Relaxed crystal structures

TiSiO4 (Pnma), relaxed in r2SCAN:
{"group": "Pnma", "cell": {"a": 10.23, "b": 5.596, "c": 9.504}, "sites": [["Ti", "4c", 0.1653, 0.25, 0.0926], ["Si", "4c", 0.3369, 0.25, 0.4006], ["O", "4c", 0.2583, 0.25, 0.2535], ["O", "4c", 0.4932, 0.25, 0.3692], ["O", "8d", 0.2008, 0.5136, 0.9904]]}

TiSi2O6 (P-1), relaxed in r2SCAN:
{"group": "P-1", "cell": {"a": 5.247, "b": 5.25, "c": 9.585, "alpha": 86.85, "beta": 98.78, "gamma": 119.54}, "sites": [["Ti", "2i", 0.6505, 0.3497, 0.0001], ["Si", "2i", 0.7223, 0.9906, 0.2918], ["Si", "2i", 0.0657, 0.6477, 0.2924], ["O", "2i", 0.6416, -0.0023, 0.1192], ["O", "2i", 0.0279, 0.6103, 0.1196], ["O", "2i", 0.4243, 0.3954, 0.1137], ["O", "2i", 0.4135, 0.8057, 0.3541], ["O", "2i", 0.8964, 0.3224, 0.3545], ["O", "2i", 0.927, 0.842, 0.3328]]}

TiSi2O6 (C2/m), relaxed in r2SCAN:
{"group": "C2/m", "cell": {"a": 9.424, "b": 17.877, "c": 5.308, "beta": 102.11}, "sites": [["Ti", "4h", 0, 0.0769, 0.5], ["Ti", "4g", 0, 0.1833, 0], ["Si", "8j", 0.2918, 0.0866, 0.2975], ["Si", "8j", 0.2998, 0.1668, 0.8026], ["O", "8j", 0.1145, 0.098, 0.2362], ["O", "8j", 0.1212, 0.1611, 0.7426], ["O", "4i", 0.1178, 0, 0.6483], ["O", "8j", 0.3644, 0.2512, 0.8292], ["O", "8j", 0.3578, 0.1254, 0.0745], ["O", "8j", 0.3553, 0.1253, 0.5721], ["O", "4i", 0.3351, 0, 0.3103]]}
